Relaxed crystal structures

EuAl(BO3)2 (R-3), relaxed in r2SCAN:
{"group": "R-3", "cell": {"a": 4.735, "c": 15.53}, "sites": [["Eu", "3a", 0, 0, 0], ["Al", "3b", 0, 0, 0.5], ["B", "6c", 0, 0, 0.236], ["O", "18f", 0.2615, -0.0503, 0.2393]]}

Cs2EuAlO4 (I-4), relaxed in r2SCAN:
{"group": "I-4", "cell": {"a": 6.174, "c": 8.642}, "sites": [["Eu", "2a", 0, 0, 0], ["Al", "2c", 0, 0.5, 0.25], ["Cs", "2b", 0, 0, 0.5], ["Cs", "2d", 0, 0.5, 0.75], ["O", "8g", 0.0959, 0.2812, 0.1352]]}

Li2EuAlO4 (I-42m), relaxed in r2SCAN:
{"group": "I-42m", "cell": {"a": 5.105, "c": 6.43}, "sites": [["Al", "2a", 0, 0, 0], ["Eu", "2b", 0, 0, 0.5], ["Li", "4d", 0, 0.5, 0.25], ["O", "8i", 0.2045, 0.2045, 0.1524]]}

CaEuAlO4 (I4mm), relaxed in r2SCAN:
{"group": "I4mm", "cell": {"a": 3.661, "c": 12.002}, "sites": [["Al", "2a", 0, 0, 0.002], ["Eu", "2a", 0, 0, 0.3541], ["Ca", "2a", 0, 0, 0.6393], ["O", "2a", 0, 0, 0.1607], ["O", "2a", 0, 0, 0.828], ["O", "4b", 0, 0.5, 0.9909]]}

EuMgAlO4 (R3m), relaxed in r2SCAN:
{"group": "R3m", "cell": {"a": 3.479, "c": 24.474}, "sites": [["Eu", "3a", 0, 0, 0], ["Mg", "3a", 0, 0, 0.2086], ["Al", "3a", 0, 0, 0.7856], ["O", "3a", 0, 0, 0.2892], ["O", "3a", 0, 0, 0.7128], ["O", "3a", 0, 0, 0.1204], ["O", "3a", 0, 0, 0.8598]]}
